Relaxed crystal structures

CoTaO4 (P2/c), relaxed in r2SCAN+U:
{"group": "P2/c", "cell": {"a": 4.483, "b": 5.458, "c": 4.928, "beta": 88.38}, "sites": [["Co", "2f", 0.5, 0.6404, 0.25], ["Ta", "2e", 0, 0.1779, 0.25], ["O", "4g", 0.2333, 0.1167, 0.9144], ["O", "4g", 0.2762, 0.3909, 0.4267]]}
